Relaxed surfaces of ZrNiGe2 (P4/nmm)

Miller indices refer to the conventional cell with roughly a = 3.7 Å, c = 9.0 Å. A slab's termination, or an adsorbate's site, needn't be the most stable one. Unless it was free, the lattice is the bulk crystal's, which may come from another functional.

A (001) slab (8 Ge, 4 Ni and 4 Zr atoms), relaxed in PBEsol with the first 7 atoms held:
16
Lattice="3.7751 0 0 0 3.7751 0 0 0 30.532" pbc="T T F"
Zr 2.831 2.831 12.013
Ge 2.831 0.944 14.182
Ge 0.944 2.831 14.182
Zr 0.944 0.944 16.35
Ge 2.831 2.831 17.171
Ni 2.831 0.944 18.607
Ni 0.944 2.831 18.607
Zr 0.944 0.944 7.896
Ge 2.831 2.831 8.217
Ni 2.831 0.944 9.798
Ni 0.944 2.831 9.798
Ge 0.944 0.944 11.289
Ge 0.944 0.944 20.078
Zr 2.831 2.831 20.773
Ge 2.831 0.944 23.014
Ge 0.944 2.831 23.014

A (001) slab (16 Ge, 8 Ni and 8 Zr atoms), relaxed in PBEsol:
32
Lattice="3.7751 0 0 0 7.5502 0 0 0 32.7008" pbc="T T F"
Ge 0.944 5.565 7.201
Ge 2.831 4.313 8.159
Zr 0.944 2.934 9.743
Zr 0.944 6.533 9.829
Ge 2.831 0.964 10.317
Ge 2.831 4.735 10.715
Ni 0.944 0.964 11.86
Ni 2.831 2.747 11.943
Ni 2.831 6.717 11.942
Ni 0.944 4.693 12.025
Ge 0.944 2.804 13.413
Ge 0.944 6.627 13.388
Zr 2.831 0.933 14.174
Zr 2.831 4.719 14.172
Ge 0.944 0.946 16.349
Ge 2.831 2.829 16.352
Ge 0.944 4.717 16.35
Ge 2.831 6.608 16.35
Zr 0.944 2.842 18.527
Zr 0.944 6.606 18.529
Ge 2.831 0.971 19.288
Ge 2.831 4.699 19.313
Ni 2.831 6.633 20.676
Ni 0.944 1.028 20.758
Ni 2.831 2.811 20.841
Ni 0.944 4.608 20.758
Ge 0.944 6.59 21.986
Ge 0.944 2.811 22.384
Zr 2.831 4.793 22.872
Zr 2.831 0.841 22.957
Ge 0.944 7.012 24.542
Ge 2.831 5.76 25.5

A (101) slab (12 Ge, 6 Ni and 6 Zr atoms), relaxed in PBEsol:
24
Lattice="3.7751 0 0 0 9.6219 0 0 0 24.808" pbc="T T F"
Ge 0.944 6.826 7.452
Ge 0.944 2.894 7.998
Ni 2.831 7.763 8.23
Zr 2.831 5.076 8.917
Zr 0.944 0.207 8.953
Ge 2.831 2.284 9.653
Ni 0.944 7.038 9.851
Ge 2.831 8.424 10.424
Ge 0.944 4.948 10.949
Ge 0.944 1.464 11.523
Ni 2.831 6.297 11.537
Zr 2.831 3.472 12.372
Zr 0.944 8.367 12.436
Ge 2.831 0.752 13.285
Ni 0.944 5.541 13.271
Ge 2.831 6.89 13.859
Ge 0.944 3.414 14.384
Ni 2.831 4.8 14.957
Ge 0.944 9.554 15.155
Zr 2.831 2.009 15.855
Zr 0.944 6.762 15.891
Ni 0.944 4.075 16.578
Ge 2.831 8.944 16.81
Ge 2.831 5.012 17.356

A (102) slab (16 Ge, 8 Ni and 8 Zr atoms), relaxed in PBEsol:
32
Lattice="3.7751 0 0 0 11.6334 0 0 0 25.052" pbc="T T F"
Ge 0.944 3.895 7.501
Ni 0.944 9.736 7.727
Zr 0.944 1.163 7.761
Ge 0.944 7.465 7.915
Ge 2.831 10.921 8.139
Ni 2.831 8.523 8.833
Ge 2.831 2.852 8.963
Zr 2.831 5.669 8.97
Ni 0.944 7.352 10.292
Zr 0.944 10.341 10.323
Ge 0.944 1.575 10.468
Ge 0.944 5.022 10.886
Ge 2.831 8.462 11.21
Ge 2.831 0.328 11.825
Ni 2.831 6.147 11.785
Zr 2.831 3.197 11.891
Zr 0.944 7.82 13.161
Ge 0.944 10.688 13.227
Ni 0.944 4.869 13.267
Ge 0.944 2.554 13.842
Ge 2.831 5.994 14.166
Ge 2.831 9.441 14.584
Zr 2.831 0.676 14.729
Ni 2.831 3.664 14.76
Zr 0.944 5.348 16.082
Ge 0.944 8.164 16.089
Ni 0.944 2.493 16.219
Ge 0.944 0.095 16.913
Ge 2.831 3.551 17.137
Ni 2.831 1.28 17.325
Zr 2.831 9.853 17.291
Ge 2.831 7.121 17.551

A (113) slab (24 Ge, 12 Ni and 12 Zr atoms), relaxed in PBEsol:
48
Lattice="5.3388 0 0 2.6694 11.9357 0 0 0 26.8763" pbc="T T F"
Zr 2.67 4.372 8.261
Ge 2.671 1.599 8.416
Ge 5.34 4.713 8.419
Ge 5.341 8.661 8.387
Ni 4.035 6.662 8.561
Ni 6.646 6.661 8.562
Zr 2.672 9.07 9.062
Ge 3.966 11.563 9.361
Ge 6.721 11.566 9.364
Zr 5.339 2.265 9.923
Ni 1.284 4.825 10.515
Ni 4.057 4.824 10.514
Ge 2.671 6.757 10.474
Ge 2.669 2.938 10.621
Zr 5.34 7.349 10.996
Ge 4.004 9.855 11.443
Ge 6.678 9.854 11.442
Zr 2.669 0.421 11.869
Ge 5.338 0.999 12.42
Ni 1.303 2.982 12.49
Ni 4.037 2.982 12.49
Ge 5.34 4.985 12.529
Zr 2.67 5.54 12.986
Ge 4.002 8.053 13.438
Ge 6.676 8.053 13.438
Zr 2.668 10.566 13.891
Ge 5.338 11.121 14.348
Ni 1.366 1.189 14.386
Ni 3.971 1.188 14.386
Ge 2.67 3.171 14.456
Zr 5.339 3.749 15.007
Ge 3.999 6.252 15.434
Ge 6.674 6.251 15.433
Zr 5.337 8.757 15.88
Ge 5.339 1.233 16.255
Ge 2.667 9.349 16.403
Ni 4.055 11.281 16.361
Ni 6.62 11.282 16.362
Zr 2.669 1.905 16.953
Ge 1.373 4.543 17.515
Ge 3.957 4.54 17.512
Zr 2.667 7.036 17.814
Ni 4.032 9.445 18.314
Ni 6.642 9.444 18.315
Ge 5.337 2.572 18.46
Ge 5.336 7.445 18.489
Ge 5.338 11.393 18.457
Zr 2.669 11.734 18.616

A (112) slab (20 Ge, 10 Ni and 10 Zr atoms), relaxed in PBEsol:
40
Lattice="5.3388 0 0 0 10.336 0 0 0 24.945" pbc="T T F"
Ge 0 9.647 7.441
Ge 1.37 2.42 7.867
Ge 3.969 2.42 7.867
Ni 1.316 7.7 7.933
Ni 4.023 7.7 7.933
Zr 2.669 10.201 7.98
Zr 2.669 5.138 8.077
Ge 0 5.788 8.144
Ge 2.669 8.144 9.778
Zr 0 3.664 10.114
Ge 1.333 1.08 10.155
Ge 4.006 1.08 10.155
Ni 1.32 6.217 10.184
Ni 4.019 6.217 10.184
Zr 0 8.813 10.225
Ge 2.669 4.272 10.618
Ge 0 6.761 12.116
Zr 2.669 7.434 12.442
Zr 2.669 2.208 12.503
Ni 1.318 4.821 12.472
Ni 4.021 4.821 12.472
Ge 1.346 9.989 12.472
Ge 3.993 9.989 12.472
Ge 0 2.881 12.829
Ge 2.669 5.37 14.327
Zr 0 0.828 14.72
Ni 1.32 3.425 14.761
Ni 4.019 3.425 14.761
Zr 0 5.978 14.831
Ge 1.333 8.562 14.79
Ge 4.006 8.562 14.79
Ge 2.669 1.498 15.167
Ge 0 3.853 16.801
Zr 2.669 4.503 16.868
Ni 1.316 1.941 17.012
Ni 4.023 1.941 17.012
Zr 2.669 9.777 16.965
Ge 1.37 7.222 17.078
Ge 3.969 7.222 17.078
Ge 0 10.331 17.504

A (103) slab (20 Ge, 10 Ni and 10 Zr atoms), relaxed in PBEsol:
40
Lattice="3.7751 0 0 0 14.3733 0 0 0 25.4604" pbc="T T F"
Ge 0.944 9.793 7.346
Ni 0.944 12.048 7.738
Ge 2.831 5.205 7.755
Zr 2.831 7.921 8.118
Ge 2.831 13.165 8.303
Zr 0.944 0.699 8.382
Ge 0.944 3.527 8.519
Ni 2.831 10.647 8.534
Ge 0.944 6.739 9.713
Ni 0.944 9.197 9.693
Ge 2.831 2.059 9.922
Zr 0.944 12.12 10.359
Zr 2.831 4.792 10.549
Ge 2.831 10.116 10.849
Ni 2.831 7.738 10.886
Ge 0.944 0.559 11.083
Ni 0.944 6.212 12.04
Ge 2.831 13.388 12.184
Ge 0.944 3.799 12.284
Zr 0.944 9.081 12.608
Zr 2.831 1.819 12.852
Ge 2.831 7.101 13.176
Ge 0.944 11.885 13.276
Ni 2.831 4.688 13.42
Ge 2.831 10.34 14.377
Ge 0.944 0.783 14.611
Ni 0.944 3.162 14.574
Zr 0.944 6.107 14.911
Zr 2.831 13.153 15.101
Ge 0.944 8.841 15.538
Ge 2.831 4.16 15.747
Ni 2.831 1.702 15.768
Ni 0.944 0.252 16.926
Ge 2.831 7.372 16.941
Zr 2.831 10.2 17.078
Ge 0.944 12.108 17.157
Zr 0.944 2.978 17.342
Ge 0.944 5.694 17.705
Ni 2.831 13.225 17.722
Ge 2.831 1.106 18.115

A (001) slab (32 Ge, 16 Ni and 16 Zr atoms), relaxed in PBEsol:
64
Lattice="3.7751 0 0 0 15.1004 0 0 0 32.7008" pbc="T T F"
Ge 0.944 1.573 6.85
Ge 0.944 4.104 6.851
Ge 2.831 0.722 8.212
Ge 2.831 4.947 8.218
Zr 0.944 2.835 9.582
Zr 0.944 6.5 9.8
Zr 0.944 14.267 9.796
Zr 0.944 10.386 10.003
Ge 2.831 8.443 10.304
Ge 2.831 12.327 10.301
Ge 2.831 1.024 10.692
Ge 2.831 4.642 10.697
Ni 2.831 6.645 11.927
Ni 0.944 8.477 11.866
Ni 2.831 10.387 11.865
Ni 0.944 12.299 11.865
Ni 2.831 14.124 11.925
Ni 0.944 0.934 11.992
Ni 0.944 4.725 11.993
Ni 2.831 2.83 12.07
Ge 0.944 6.616 13.404
Ge 0.944 10.392 13.356
Ge 0.944 14.151 13.408
Ge 0.944 2.826 13.471
Zr 2.831 8.525 14.114
Zr 2.831 12.256 14.126
Zr 2.831 0.912 14.228
Zr 2.831 4.74 14.212
Ge 2.831 6.615 16.332
Ge 0.944 8.497 16.315
Ge 2.831 10.384 16.311
Ge 0.944 12.277 16.332
Ge 0.944 0.941 16.389
Ge 2.831 2.828 16.386
Ge 0.944 4.71 16.369
Ge 2.831 14.149 16.368
Zr 0.944 6.585 18.489
Zr 0.944 10.413 18.473
Zr 0.944 2.8 18.587
Zr 0.944 14.17 18.574
Ge 2.831 8.499 19.23
Ge 2.831 0.934 19.345
Ge 2.831 4.71 19.297
Ge 2.831 12.275 19.293
Ni 0.944 8.495 20.631
Ni 2.831 6.601 20.708
Ni 2.831 10.391 20.709
Ni 0.944 0.939 20.836
Ni 2.831 2.849 20.835
Ni 0.944 4.68 20.774
Ni 0.944 12.301 20.776
Ni 2.831 14.127 20.836
Ge 0.944 6.683 22.004
Ge 0.944 10.301 22.009
Ge 0.944 2.883 22.397
Ge 0.944 14.098 22.4
Zr 2.831 0.94 22.697
Zr 2.831 4.825 22.901
Zr 2.831 12.159 22.905
Zr 2.831 8.491 23.119
Ge 0.944 6.379 24.483
Ge 0.944 10.603 24.489
Ge 2.831 7.222 25.85
Ge 2.831 9.752 25.851
